Relaxed structures from a DFT study of one CO2 molecule in amorphous SiO2 with one OH group to six Si (modelled as Si36O75H6)

They can include metastable forms, forms that only their symmetry keeps from distorting, and reference structures, such as a clean host or a free molecule. Many lattices were held, and may come from another functional. Learned potentials proposed many of the starting structures, and made any amorphous part.

A cell of the film with one added CO2 (1 C, 6 H, 77 O and 36 Si atoms), relaxed in r2SCAN+rVV10:
120
Lattice="12.0737 -0.1073 0.0112 -0.1102 12.2191 0.2477 0.0128 0.2441 11.6212" pbc="T T T"
O 5.633 4.239 0.146
Si 4.056 4.54 0.141
O 10.524 4.099 0.242
Si 11.987 3.441 0.301
O 5.174 8.576 0.585
O 11.841 1.89 0.681
O 7.57 2.515 0.666
Si 11.217 7.529 0.718
Si 7.073 4.036 0.846
O 2.668 9.293 0.826
O 5.681 0.66 0.947
Si 7.278 0.939 0.884
O 7.768 8.357 0.896
O 10.353 8.767 1.289
O 0.809 4.306 1.43
O 3.461 4.259 1.616
Si 4.076 9.155 1.601
O 3.211 0.515 1.84
O 10.229 12.139 1.844
H 0.037 5.887 1.869
Si 11.428 1.032 1.991
O 11.735 6.67 2.003
Si 8.882 8.747 1.966
O 4.607 10.587 2.144
O 7.925 0.514 2.336
Si 4.608 12.187 2.294
Si 2.085 4.034 2.43
O 6.985 4.458 2.398
O 0.659 0.359 2.496
O 8.503 10.212 2.507
O 3.841 8.143 2.836
Si 9.033 11.688 2.833
Si 2.094 0.929 2.925
O 2.018 2.543 3.016
O 10.839 2.024 3.134
H 0.741 7.71 3.082
O 8.874 7.662 3.167
O 5.237 0.421 3.503
O 1.947 5.093 3.611
O 1.247 8.356 3.612
Si 7.241 3.936 3.908
O 8.733 3.339 3.989
Si 2.776 8.21 4.072
O 6.167 2.784 4.241
O 9.615 11.685 4.349
O 2.43 0.318 4.368
Si 10.183 2.778 4.399
Si 5.675 1.35 4.743
Si 9.468 7.672 4.676
O 11.14 4.023 4.781
O 10.662 6.604 4.821
O 7.046 5.148 4.939
O 3.128 9.562 4.892
O 3.043 6.928 5.029
O 10.045 9.147 4.988
Si 2.249 5.531 5.153
Si 9.563 10.579 5.538
O 6.844 0.615 5.604
Si 11.314 5.381 5.641
O 5.484 10.55 5.613
O 4.375 1.506 5.707
O 10.043 1.831 5.704
O 8.278 7.33 5.707
Si 3.032 0.618 5.824
O 3.154 4.44 5.911
O 0.81 5.707 5.88
O 8.018 10.496 6.003
Si 4.026 10.067 6.106
Si 7.268 6.159 6.175
Si 6.688 11.306 6.383
O 5.851 6.792 6.615
O 1.927 1.38 6.691
H 2.844 4.02 6.726
O 10.443 10.942 6.842
O 3.289 11.387 6.751
O 10.585 5.286 7.083
O 1.383 8.138 7.135
O 4.239 8.921 7.207
Si 10.136 1.926 7.32
O 7.943 5.383 7.431
H 1.935 10.876 7.581
O 11.703 2.148 7.696
Si 5.324 7.836 7.732
C 0.362 8.249 7.688
O 9.273 3.168 7.876
O 9.521 0.6 8.007
Si 1.168 1.912 8.006
Si 9.338 4.779 7.979
O 1.043 10.762 7.955
O 6.488 11.231 8.005
O 6.657 8.64 8.203
O 11.408 8.214 8.256
O 1.98 3.268 8.416
Si 9.934 11.28 8.357
O 8.769 10.261 8.825
O 4.52 7.019 8.863
Si 7.17 10.02 8.87
O 1.234 0.79 9.169
O 2.216 5.789 9.281
O 11.122 11.209 9.44
Si 0.66 11.442 9.36
O 9.567 5.207 9.511
Si 2.039 4.234 9.714
Si 3.273 6.903 9.866
O 2.577 8.343 10.079
O 6.739 9.981 10.447
O 0.635 3.997 10.483
O 6.662 7.335 10.566
O 1.355 10.684 10.591
O 3.288 3.837 10.681
H 7.099 6.561 10.957
Si 9.627 5.436 11.094
Si 1.762 9.24 11.166
H 7.413 11.756 11.235
O 7.953 0.352 11.293
O 3.762 6.315 11.31
O 10.256 6.888 11.386
Si 6.591 8.676 11.448
O 0.425 8.408 11.504
O 8.121 5.285 11.701

A cell of the film with one added CO2 (1 C, 6 H, 77 O and 36 Si atoms), relaxed in r2SCAN+rVV10:
120
Lattice="12.0737 -0.1073 0.0112 -0.1102 12.2191 0.2477 0.0128 0.2441 11.6212" pbc="T T T"
O 10.598 4.294 0.3
Si 4.113 4.458 0.348
Si 12.023 3.569 0.388
O 5.68 4.144 0.411
Si 11.153 7.656 0.574
O 5.073 8.601 0.562
O 7.675 2.511 0.732
O 2.549 9.25 0.709
O 11.842 2.034 0.823
O 5.599 0.832 0.937
Si 7.213 0.976 0.922
Si 7.192 4.034 0.938
O 7.656 8.452 0.934
O 10.273 8.866 1.179
O 0.852 4.442 1.503
Si 3.947 9.238 1.519
O 10.249 0.101 1.687
O 3.12 0.692 1.829
O 3.49 4.364 1.837
H 0.071 6.065 1.765
O 11.776 6.857 1.852
Si 8.844 8.797 1.931
O 4.444 10.723 1.922
Si 4.61 0.078 1.974
Si 11.377 1.162 2.104
O 7.789 0.495 2.382
O 7.305 4.499 2.475
O 8.509 10.249 2.525
O 0.586 0.453 2.606
Si 2.065 4.142 2.566
O 3.728 8.367 2.861
Si 8.954 11.746 2.865
Si 2.038 1.031 2.977
H 0.703 7.901 3.043
O 1.946 2.642 3.138
O 8.888 7.655 3.078
O 10.793 2.181 3.209
O 5.167 0.377 3.459
O 1.862 5.194 3.742
O 1.153 8.494 3.674
Si 7.31 3.942 3.991
O 6.269 2.715 4.056
Si 2.693 8.394 4.122
O 2.447 0.341 4.363
O 8.789 3.437 4.373
O 9.522 11.725 4.38
Si 5.682 1.348 4.639
Si 10.269 2.844 4.573
Si 9.447 7.636 4.598
O 10.668 6.599 4.753
O 9.965 9.134 4.918
O 11.268 4.05 4.967
O 6.861 5.101 5.003
O 2.985 9.708 5.018
O 3.006 7.106 5.062
Si 2.238 5.704 5.243
O 6.796 0.583 5.541
Si 9.462 10.548 5.486
O 4.388 1.673 5.57
O 8.261 7.249 5.614
Si 11.343 5.487 5.714
O 5.4 10.509 5.67
Si 3.073 0.744 5.788
O 10.261 1.756 5.772
O 3.231 4.707 6.022
O 0.815 5.919 6.002
O 7.939 10.456 5.998
H 3 3.791 6.222
Si 7.204 6.159 6.174
Si 3.911 10.175 6.237
Si 6.617 11.293 6.372
O 1.979 1.679 6.518
O 5.836 6.903 6.587
O 10.397 10.878 6.756
O 3.364 11.603 6.823
H 0.456 10.086 6.866
O 10.531 5.44 7.11
O 4.141 8.983 7.308
Si 10.284 1.942 7.381
O 7.896 5.386 7.433
O 1.158 10.206 7.52
Si 5.283 7.9 7.736
O 11.812 2.283 7.826
O 9.327 3.184 7.765
Si 1.243 1.819 7.951
Si 9.313 4.796 7.958
O 6.474 11.304 8.005
O 9.79 0.562 8.09
O 6.612 8.715 8.209
Si 9.988 11.176 8.308
O 1.211 0.37 8.617
O 2.154 2.862 8.772
O 8.731 10.31 8.831
O 4.587 6.987 8.86
Si 7.127 10.087 8.881
Si 0.779 11.006 8.882
O 11.264 10.706 9.153
O 2.481 5.465 9.281
O 9.547 5.167 9.505
Si 2.173 4.002 9.896
Si 3.392 6.68 9.877
O 2.526 8.001 10.113
O 1.66 10.451 10.096
O 9.806 2.29 10.409
O 6.681 10.043 10.455
C 10.317 1.251 10.579
O 0.702 4.013 10.579
O 6.656 7.393 10.578
O 10.862 0.235 10.735
O 3.316 3.662 11.008
H 7.069 6.616 10.989
Si 1.766 9.119 10.98
Si 9.622 5.49 11.069
O 3.921 6.177 11.335
O 10.165 6.992 11.29
O 0.279 8.583 11.281
H 7.291 11.74 11.298
O 7.856 0.325 11.352
Si 6.513 8.731 11.453
O 8.122 5.294 11.678

A cell of the film with one added CO2 (1 C, 6 H, 77 O and 36 Si atoms), relaxed in r2SCAN+rVV10:
120
Lattice="12.0737 -0.1073 0.0112 -0.1102 12.2191 0.2477 0.0128 0.2441 11.6212" pbc="T T T"
Si 4.134 4.434 0.231
Si -0.003 3.573 0.312
O 5.704 4.106 0.264
O 10.626 4.161 0.278
Si 11.216 7.549 0.608
O 5.129 8.557 0.563
O 11.922 1.912 0.691
O 7.676 2.449 0.828
O 2.603 9.215 0.801
Si 7.168 3.98 0.92
O 7.712 8.429 0.973
O 5.674 0.733 1.05
Si 7.281 0.894 1.062
O 10.343 8.785 1.176
O 0.887 4.326 1.465
O 10.32 0.011 1.621
Si 4.025 9.157 1.567
O 3.523 4.224 1.712
H 0.1 5.954 1.798
O 3.183 0.578 1.865
O 11.801 6.743 1.897
Si 11.441 1.096 1.999
Si 8.922 8.76 1.951
O 4.534 10.62 2.035
Si 4.559 12.199 2.316
O 7.157 4.488 2.449
O 7.916 0.461 2.511
Si 2.127 4.044 2.506
O 0.633 0.395 2.561
O 8.611 10.202 2.576
O 3.831 8.221 2.865
Si 9.089 11.691 2.9
Si 2.078 0.95 2.981
O 10.859 2.15 3.088
O 2.008 2.563 3.119
O 8.973 7.637 3.112
H 0.791 7.808 3.075
O 5.206 0.316 3.551
O 1.992 5.127 3.67
O 1.257 8.416 3.678
Si 7.304 3.913 3.956
O 6.263 2.694 4.116
Si 2.796 8.288 4.125
O 8.813 3.399 4.175
O 2.453 0.265 4.378
Si 10.29 2.822 4.435
O 9.738 11.667 4.389
Si 9.521 7.633 4.633
Si 5.684 1.329 4.716
O 10.737 6.592 4.769
O 11.261 4.034 4.881
O 6.959 5.074 5.007
O 10.059 9.109 5.002
O 3.132 9.612 4.989
O 3.086 7 5.067
Si 2.312 5.594 5.201
O 6.811 0.594 5.627
O 4.37 1.621 5.62
O 8.312 7.253 5.624
Si 9.615 10.548 5.553
O 10.256 1.755 5.654
Si 11.399 5.439 5.677
O 5.556 10.433 5.686
Si 3.087 0.642 5.81
O 0.884 5.806 5.945
O 3.246 4.539 5.97
O 8.086 10.543 6.05
Si 7.273 6.145 6.171
Si 4.05 10.101 6.206
Si 6.71 11.291 6.415
O 1.941 1.448 6.589
O 5.894 6.854 6.602
H 2.934 4.024 6.724
O 3.463 11.5 6.789
O 10.525 10.845 6.87
O 10.629 5.415 7.102
H 0.36 10.47 7.137
Si 10.265 1.92 7.263
O 4.232 8.929 7.304
O 7.977 5.408 7.44
O 9.368 3.199 7.663
O 11.787 2.156 7.76
Si 5.369 7.86 7.754
O 1.089 10.553 7.769
O 9.609 0.595 7.939
Si 9.389 4.797 7.932
Si 1.258 1.859 7.978
O 6.537 11.258 8.044
O 6.707 8.666 8.223
Si 9.982 11.269 8.367
O 2.104 3.145 8.495
O 4.657 6.974 8.894
Si 7.197 10.043 8.909
O 8.803 10.292 8.877
O 1.358 0.62 8.998
Si 0.757 11.29 9.174
O 2.412 5.65 9.275
O 11.213 11.155 9.392
O 7.367 2.251 9.535
O 9.603 5.094 9.499
Si 2.157 4.131 9.77
C 8.468 2.192 9.921
Si 3.419 6.782 9.892
O 2.665 8.18 10.106
O 9.572 2.175 10.308
O 1.536 10.558 10.36
O 0.723 4.008 10.507
O 6.74 9.992 10.477
O 6.739 7.348 10.61
O 3.35 3.715 10.799
H 7.138 6.563 11.019
Si 9.671 5.396 11.073
Si 1.802 9.146 11.068
O 3.906 6.199 11.338
O 10.227 6.891 11.315
O 0.379 8.432 11.33
H 7.277 11.704 11.386
O 7.926 0.192 11.53
Si 6.58 8.687 11.48
O 8.169 5.194 11.679

A cell of the film with one added CO2 (1 C, 6 H, 77 O and 36 Si atoms), relaxed in r2SCAN+rVV10:
120
Lattice="11.9688 -0.2539 -0.1469 -0.2523 11.9555 0.0988 -0.1467 0.0987 11.6706" pbc="T T T"
Si 11.31 1.599 -0.06
O 10.854 9.953 -0.02
O 3.48 0.846 0.074
O 7.782 3.163 0.082
O 5.177 3.297 0.336
Si -0.009 4.671 0.334
Si 8.056 4.768 0.274
O 0.924 1.611 0.365
Si 4.979 9.152 0.372
O 6.622 5.474 0.548
O 4.88 10.768 0.666
Si 5.149 4.839 0.845
O 10.586 1.169 1.315
O 8.806 8.871 1.304
O 9.072 5.112 1.486
O 5.469 8.408 1.712
O 11.611 4.327 1.774
H 5.609 -0.006 2.223
H 6.15 8.799 2.28
O 4.808 4.887 2.402
Si 10.178 4.585 2.517
Si 10.861 0.195 2.578
O 5.446 0.879 2.58
O 9.49 11.007 2.677
O 0.081 11.678 2.726
Si 9.066 9.453 2.794
O 2.877 0.268 2.892
O 9.555 3.259 3.217
Si 4.135 1.105 3.505
O 3.846 2.69 3.598
H 10.19 7.647 3.597
O 10.192 8.618 3.587
O 7.63 9.497 3.592
Si 1.392 11.388 3.615
O 10.558 5.632 3.713
Si 4.537 4.148 3.809
O 7.784 6.471 3.825
O 1.739 9.792 3.815
O 10.7 1.053 3.974
C 6.729 6.743 4.251
Si 10.155 2.49 4.512
O 5.985 4.031 4.517
O 3.518 5.104 4.605
O 5.683 7.042 4.67
O 1.023 5.689 4.931
O 4.087 9.801 4.935
O 1.349 0.018 4.998
O 4.363 0.526 5.021
Si 11.448 5.134 5.001
O 11.268 3.51 5.128
Si 2.595 9.189 5.085
Si 7.559 10.122 5.112
H 9.246 11.691 5.133
O 6.309 11.12 5.241
O 2.688 7.598 5.261
H 6.137 3.677 5.405
Si 2.51 5.996 5.46
O 8.924 10.868 5.522
Si 4.753 11.094 5.648
O 9.066 2.203 5.683
O 7.386 8.897 6.145
O 10.923 5.97 6.277
O 1.923 9.85 6.441
Si 1.023 11.217 6.515
O 11.478 10.514 6.64
O 2.689 5.531 7.015
Si 8.613 2.858 7.106
O 7.009 3.109 7.085
O 8.439 6.692 7.066
O 4.5 10.924 7.236
O 9.33 4.262 7.33
Si 9.754 5.8 7.378
Si 8.165 8.252 7.393
O 1.788 0.321 7.52
O 1.936 3.026 7.473
O 4.507 3.647 7.555
O 9.61 8.928 7.614
Si 3.004 4.19 7.877
Si 10.549 10.185 7.908
O 5.537 1.227 8.031
O 11.657 1.547 8.034
Si 5.774 2.807 8.1
Si 1.315 1.717 8.195
H 2.31 9.133 8.313
O 9.675 11.479 8.306
O 9.037 1.922 8.355
Si 5.083 11.646 8.55
Si 10.297 0.989 8.749
O 7.28 8.418 8.731
O 10.357 6.213 8.811
O 6.475 10.93 8.958
O 11.539 9.852 9.138
O 2.69 9.215 9.198
O 2.904 4.476 9.462
O 6.141 3.221 9.613
O 1.891 1.707 9.696
Si 6.948 9.614 9.772
O 4.124 11.601 9.852
O 2.094 6.822 10.173
O 10.556 0.889 10.346
Si 9.936 6.341 10.359
Si 2.272 8.386 10.514
O 8.606 5.444 10.605
O 8.265 10.055 10.604
Si 2.573 5.405 10.741
O 9.61 7.855 10.754
O 5.831 9.055 10.781
Si 0.039 10.175 10.827
O 1.06 11.393 11.039
Si 1.85 0.941 11.114
O 5.99 1.117 11.241
Si 6.22 2.711 11.156
O 11.004 3.259 11.213
O 0.845 8.828 11.154
Si 4.668 0.168 11.266
O 11.184 5.863 11.254
Si 9.31 9.233 11.518
O 3.876 5.683 11.648
O 3.397 8.658 11.638
O 1.42 4.723 11.669

A cell of the film with one added CO2 (1 C, 6 H, 77 O and 36 Si atoms), relaxed in r2SCAN+rVV10:
120
Lattice="11.9688 -0.2539 -0.1469 -0.2523 11.9555 0.0988 -0.1467 0.0987 11.6706" pbc="T T T"
Si 11.315 1.579 -0.052
O 10.86 9.968 -0.031
O 3.482 0.813 0.085
O 7.785 3.16 0.09
O 5.175 3.306 0.308
Si 0.011 4.653 0.321
Si 8.063 4.763 0.284
O 0.929 1.585 0.363
Si 4.982 9.137 0.365
O 6.63 5.475 0.539
O 4.911 10.754 0.673
Si 5.151 4.847 0.824
O 10.597 1.17 1.33
O 8.859 8.856 1.35
O 9.062 5.109 1.516
O 5.424 8.359 1.698
O 11.627 4.359 1.766
O 2.01 7.034 2.039
C 0.93 7.478 2.044
O -0.16 7.899 2.051
H 5.631 0.027 2.29
H 6.116 8.691 2.288
O 4.789 4.878 2.372
Si 10.192 4.579 2.522
Si 10.856 0.19 2.592
O 5.432 0.917 2.612
O 9.456 11.033 2.682
O 0.068 11.652 2.73
Si 9.022 9.484 2.834
O 2.862 0.305 2.906
O 9.593 3.24 3.216
Si 4.119 1.138 3.535
H 10.323 7.766 3.535
O 3.844 2.725 3.648
O 7.557 9.545 3.574
Si 1.387 11.404 3.62
O 10.551 5.61 3.738
Si 4.572 4.18 3.803
O 10.038 8.659 3.774
O 1.743 9.802 3.812
O 10.73 1.046 3.989
Si 10.183 2.48 4.521
O 6.031 4.051 4.478
O 3.598 5.181 4.609
O 1.043 5.68 4.893
O 1.343 0.026 5.003
O 4.328 0.533 5.045
Si 11.469 5.12 5.01
O 4.083 9.807 4.951
O 11.298 3.497 5.141
Si 2.589 9.203 5.095
Si 7.507 10.113 5.115
H 9.144 11.717 5.194
O 2.672 7.612 5.273
O 6.286 11.145 5.269
H 6.189 3.736 5.379
Si 2.523 6.003 5.448
O 8.882 10.85 5.525
O 9.089 2.197 5.69
Si 4.732 11.108 5.671
O 7.324 8.876 6.134
O 10.968 5.956 6.293
O 1.904 9.859 6.441
Si 1.007 11.229 6.52
O 11.46 10.533 6.634
O 2.687 5.518 6.998
O 8.458 6.689 7.032
Si 8.627 2.861 7.108
O 7.022 3.106 7.078
O 9.347 4.264 7.327
O 4.485 10.92 7.257
Si 9.768 5.804 7.37
Si 8.147 8.24 7.362
O 1.781 0.321 7.531
O 1.937 3.022 7.467
O 4.513 3.629 7.551
O 9.582 8.942 7.572
Si 3.012 4.182 7.866
Si 10.526 10.185 7.892
O 5.565 1.211 8.033
O 11.663 1.548 8.06
Si 5.788 2.795 8.093
Si 1.321 1.72 8.205
H 2.278 9.126 8.274
O 9.667 11.483 8.311
O 9.045 1.931 8.363
Si 5.098 11.633 8.562
O 7.294 8.394 8.726
Si 10.297 0.989 8.761
O 10.349 6.232 8.808
O 6.485 10.902 8.963
O 11.513 9.82 9.119
O 2.668 9.208 9.155
O 2.911 4.485 9.446
O 6.163 3.209 9.605
O 1.918 1.722 9.699
Si 6.959 9.582 9.776
O 4.141 11.593 9.865
O 2.081 6.822 10.17
O 10.546 0.878 10.359
Si 9.952 6.337 10.362
Si 2.27 8.391 10.482
O 8.632 5.431 10.622
O 8.263 10.019 10.633
Si 2.581 5.407 10.729
O 9.637 7.842 10.792
O 5.837 9.024 10.779
Si 0.029 10.176 10.8
O 1.056 11.394 10.979
Si 1.861 0.93 11.103
O 0.848 8.835 11.14
Si 6.226 2.71 11.152
O 11.013 3.241 11.225
O 11.22 5.843 11.221
Si 4.684 0.154 11.281
O 5.995 1.117 11.255
Si 9.328 9.222 11.548
O 3.894 5.699 11.614
O 3.391 8.693 11.595
O 1.439 4.699 11.655

A cell of the film with one added CO2 (1 C, 6 H, 77 O and 36 Si atoms), relaxed in r2SCAN+rVV10:
120
Lattice="11.9688 -0.2539 -0.1469 -0.2523 11.9555 0.0988 -0.1467 0.0987 11.6706" pbc="T T T"
Si 11.289 1.599 -0.06
O 1.525 4.61 0.032
O 3.967 5.553 0.027
O 3.478 0.87 0.054
O 7.766 3.178 0.077
Si 8.024 4.782 0.297
Si 4.997 9.156 0.345
O 0.903 1.607 0.363
O 5.163 3.29 0.356
Si -0.045 4.663 0.374
O 6.585 5.477 0.559
O 4.851 10.767 0.657
Si 5.121 4.83 0.872
O 10.566 1.17 1.317
O 8.882 8.811 1.256
O 9.016 5.108 1.542
O 5.476 8.392 1.672
O 11.564 4.287 1.81
H 6.199 8.7 2.238
H 5.662 0.088 2.259
O 4.792 4.871 2.429
Si 10.131 4.55 2.549
Si 10.855 0.185 2.568
O 5.467 0.972 2.602
O 9.528 10.956 2.629
Si 9.124 9.399 2.747
O 0.104 11.73 2.727
O 2.9 0.349 2.91
O 9.502 3.223 3.239
O 10.262 8.579 3.541
O 7.687 9.408 3.535
Si 4.169 1.15 3.557
H 10.29 7.609 3.556
Si 1.415 11.459 3.621
O 3.897 2.731 3.751
O 10.515 5.59 3.758
O 1.739 9.858 3.821
Si 4.588 4.206 3.878
O 10.641 1.01 3.978
Si 10.103 2.445 4.527
O 6.048 4.132 4.558
O 3.594 5.207 4.664
O 1.023 5.58 4.924
O 1.371 0.089 5.003
O 4.406 0.471 5.028
Si 11.439 5.071 5.022
O 4.073 9.741 4.951
O 11.23 3.451 5.14
Si 2.554 9.207 5.092
Si 7.588 10.026 5.054
H 9.252 11.628 5.083
O 6.321 11.005 5.173
O 2.54 7.612 5.252
H 6.213 3.789 5.448
Si 2.477 6.005 5.477
O 8.931 10.807 5.477
Si 4.781 11.026 5.636
O 9.017 2.162 5.7
O 7.448 8.801 6.088
O 10.951 5.916 6.308
O 1.91 9.896 6.447
Si 1.019 11.269 6.507
O 11.463 10.577 6.595
O 2.645 5.556 7.045
Si 8.579 2.834 7.12
O 6.982 3.126 7.105
O 4.863 7.706 7.096
O 8.48 6.663 7.163
O 4.562 10.894 7.233
O 9.333 4.22 7.331
Si 9.787 5.746 7.42
Si 8.215 8.242 7.381
O 1.776 0.347 7.537
O 1.894 3.048 7.463
O 4.47 3.68 7.566
O 9.664 8.916 7.584
Si 2.961 4.202 7.897
Si 10.565 10.202 7.872
O 5.479 1.25 8.011
O 11.621 1.551 8.033
Si 5.732 2.827 8.106
C 4.927 7.111 8.099
Si 1.281 1.742 8.197
H 2.326 9.162 8.283
O 9.661 11.465 8.303
O 8.992 1.895 8.37
Si 5.091 11.665 8.541
O 7.313 8.499 8.697
Si 10.269 0.979 8.752
O 10.417 6.101 8.857
O 6.509 11.011 8.973
O 4.999 6.495 9.09
O 2.79 9.101 9.13
O 11.591 9.89 9.081
O 2.843 4.442 9.488
O 6.103 3.221 9.622
O 1.858 1.748 9.696
Si 6.986 9.681 9.759
O 4.123 11.598 9.838
O 2.061 6.789 10.189
O 10.537 0.886 10.348
Si 9.947 6.334 10.379
Si 2.306 8.353 10.475
O 9.65 7.883 10.65
O 8.304 10.089 10.603
O 8.592 5.486 10.65
Si 2.538 5.377 10.77
O 5.863 9.11 10.755
Si 0.078 10.193 10.775
O 1.092 11.41 11.007
Si 1.844 0.966 11.105
O 0.886 8.846 11.084
O 5.982 1.117 11.244
Si 6.2 2.715 11.164
O 10.971 3.262 11.225
Si 4.658 0.169 11.256
O 11.15 5.88 11.345
Si 9.358 9.232 11.47
O 3.434 8.63 11.59
O 10.752 10.052 11.605

A cell of the film with one added CO2 (1 C, 6 H, 77 O and 36 Si atoms), relaxed in r2SCAN+rVV10:
120
Lattice="11.9688 -0.2539 -0.1469 -0.2523 11.9555 0.0988 -0.1467 0.0987 11.6706" pbc="T T T"
Si 11.327 1.622 -0.056
O 10.845 9.964 -0.014
O 3.496 0.847 0.085
O 7.766 3.176 0.11
O 5.154 3.314 0.275
Si 8.031 4.78 0.314
O 0.943 1.645 0.364
Si -0.019 4.701 0.359
Si 4.955 9.145 0.359
O 6.596 5.482 0.578
O 4.895 10.761 0.677
Si 5.119 4.841 0.829
O 10.607 1.18 1.318
O 8.823 8.844 1.309
O 9.029 5.122 1.547
O 5.364 8.334 1.679
O 11.595 4.356 1.799
H 5.667 0.055 2.266
H 6.109 8.55 2.255
O 4.737 4.828 2.374
Si 10.159 4.58 2.546
Si 10.878 0.19 2.568
O 5.45 0.937 2.602
O 9.506 11.003 2.654
O 0.097 11.671 2.71
Si 9.092 9.449 2.789
O 2.888 0.272 2.884
O 9.561 3.235 3.228
Si 4.132 1.105 3.528
H 10.273 7.66 3.576
O 10.242 8.63 3.571
O 7.676 9.486 3.604
Si 1.406 11.387 3.604
O 3.817 2.682 3.675
Si 4.534 4.138 3.809
O 10.514 5.617 3.764
O 1.765 9.793 3.804
O 10.715 1.033 3.975
O 6.206 7.007 4.23
Si 10.167 2.465 4.519
O 5.992 4.027 4.495
O 3.571 5.152 4.616
O 1.029 5.656 4.889
O 1.352 0.015 4.984
O 4.353 0.479 5.024
Si 11.458 5.109 5.017
O 4.109 9.746 4.961
O 11.279 3.486 5.135
Si 2.595 9.18 5.084
Si 7.581 10.12 5.11
H 9.28 11.682 5.123
O 6.314 11.103 5.221
C 5.871 6.813 5.331
O 2.667 7.587 5.261
H 6.155 3.627 5.362
Si 2.499 5.983 5.46
O 8.933 10.88 5.534
O 9.08 2.173 5.691
Si 4.766 11.059 5.653
O 7.394 8.918 6.17
O 10.983 5.941 6.316
O 5.521 6.622 6.431
O 1.914 9.848 6.428
Si 1.023 11.222 6.505
O 11.474 10.538 6.636
O 2.646 5.509 7.012
Si 8.61 2.853 7.096
O 7.002 3.071 7.06
O 8.494 6.724 7.05
O 4.517 10.9 7.242
O 9.3 4.276 7.279
Si 9.774 5.795 7.382
Si 8.188 8.27 7.41
O 1.804 0.315 7.509
O 1.95 3.008 7.477
O 4.508 3.657 7.575
O 9.627 8.955 7.638
Si 2.999 4.186 7.885
Si 10.549 10.227 7.912
O 5.505 1.222 8.033
O 11.671 1.544 8.034
Si 5.773 2.799 8.094
Si 1.329 1.702 8.197
H 2.273 9.133 8.264
O 9.658 11.512 8.302
O 9.055 1.963 8.37
Si 5.08 11.638 8.557
O 7.302 8.42 8.748
Si 10.306 1.013 8.754
O 10.349 6.167 8.837
O 6.479 10.933 8.964
O 11.547 9.935 9.144
O 2.635 9.238 9.154
O 2.877 4.476 9.469
O 6.189 3.204 9.597
O 1.902 1.677 9.697
Si 6.947 9.616 9.782
O 4.13 11.587 9.866
O 2.082 6.835 10.141
O 10.575 0.913 10.349
Si 9.922 6.349 10.378
Si 2.241 8.404 10.473
O 8.252 10.07 10.629
Si 2.556 5.428 10.735
O 8.592 5.465 10.655
O 9.607 7.878 10.722
O 5.827 9.049 10.782
Si 0.032 10.197 10.837
Si 1.864 0.942 11.131
Si 6.222 2.715 11.147
O 0.81 8.824 11.122
O 1.068 11.392 11.102
O 5.996 1.12 11.25
O 11.003 3.285 11.236
Si 4.68 0.161 11.278
O 11.162 5.893 11.294
Si 9.307 9.238 11.519
O 3.863 5.712 11.633
O 3.362 8.708 11.588
O 1.407 4.765 11.685

A cell of the film with one added CO2 (1 C, 6 H, 77 O and 36 Si atoms), relaxed in r2SCAN+rVV10:
120
Lattice="11.9688 -0.2539 -0.1469 -0.2523 11.9555 0.0988 -0.1467 0.0987 11.6706" pbc="T T T"
O 3.474 0.959 0.014
Si 11.258 1.578 0
O 1.588 4.486 0.049
Si 9.504 9.051 0.019
O 10.858 9.952 0.022
O 7.81 3.091 0.103
O 5.209 3.233 0.333
Si 8.095 4.695 0.323
O 4.504 10.616 0.251
O 0.873 1.609 0.433
Si 0.018 4.61 0.41
O 6.654 5.404 0.568
Si 5.175 4.768 0.84
O 3.747 8.15 0.854
O 10.535 1.112 1.364
O 9.071 8.722 1.541
O 9.083 5.044 1.567
H 4.195 8.08 1.703
O 11.642 4.268 1.855
O 6.844 10.934 1.98
C 6.357 9.894 2.202
O 4.808 4.833 2.389
O 5.868 8.859 2.423
H 6.133 0.51 2.513
Si 10.958 0.208 2.649
O 5.532 1.257 2.631
Si 10.214 4.555 2.598
O 0.221 11.793 2.694
O 9.71 10.918 2.835
O 3.016 0.392 2.942
Si 9.471 9.336 2.995
O 9.577 3.264 3.345
Si 4.244 1.244 3.601
H 10.772 7.626 3.632
O 10.765 8.598 3.612
Si 1.508 11.501 3.608
O 10.628 5.623 3.777
O 1.842 9.898 3.801
O 3.861 2.797 3.86
Si 4.622 4.247 3.877
O 10.849 1.111 4.008
O 8.173 9.198 3.966
O 6.096 4.148 4.522
Si 10.238 2.48 4.602
O 3.696 5.34 4.619
O 4.156 9.755 4.933
O 1.397 0.116 4.983
O 4.546 0.495 5.027
O 1.125 5.636 4.973
O 6.418 10.964 5.004
Si 11.538 5.134 5.067
Si 2.628 9.254 5.089
O 11.327 3.52 5.223
O 2.639 7.668 5.343
Si 7.739 10.068 5.259
H 6.272 3.895 5.44
Si 2.583 6.047 5.522
Si 4.911 11.029 5.583
O 8.956 11.046 5.651
H 9.059 0.02 5.77
O 9.154 2.157 5.791
O 11.058 6.019 6.331
O 7.388 9.023 6.439
O 1.982 9.989 6.415
Si 1.024 11.318 6.493
O 11.491 10.574 6.634
O 2.823 5.495 7.043
O 7.081 3.275 7.109
O 8.584 6.772 7.14
Si 8.672 2.943 7.154
O 4.768 10.863 7.184
O 9.443 4.322 7.3
Si 9.884 5.853 7.432
O 1.771 0.396 7.519
O 1.902 3.059 7.519
O 4.516 3.462 7.58
Si 8.248 8.288 7.58
H 1.682 8.928 7.708
O 9.68 9.011 7.78
O 5.958 1.149 7.885
Si 3.059 4.135 7.908
Si 10.554 10.341 7.924
O 11.598 1.606 8.028
Si 5.88 2.748 8.081
Si 1.253 1.758 8.222
O 9.581 11.599 8.248
O 1.357 8.267 8.343
O 9.02 2.052 8.46
Si 5.24 11.652 8.504
Si 10.258 1.063 8.786
O 10.447 6.19 8.901
O 7.389 8.331 8.942
O 11.553 10.276 9.183
O 6.422 10.8 9.209
O 2.976 4.404 9.496
O 6.162 3.094 9.627
O 4.085 11.902 9.614
O 1.733 1.685 9.745
Si 1.832 8.203 9.872
Si 6.907 9.466 9.992
O 3.228 9.019 10.103
O 1.967 6.66 10.242
O 10.535 0.89 10.374
Si 10.002 6.305 10.447
O 8.679 5.389 10.677
Si 2.575 5.3 10.784
O 9.656 7.815 10.847
Si 0.029 10.249 10.849
O 0.718 8.8 10.898
O 5.729 8.807 10.883
O 8.144 9.911 10.938
Si 4.576 0.207 11.115
Si 1.802 0.956 11.177
Si 6.249 2.62 11.181
O 1.134 11.352 11.238
O 5.979 1.023 11.293
O 10.955 3.244 11.294
O 11.242 5.829 11.357
Si 4.222 9.178 11.37
O 3.901 5.604 11.639
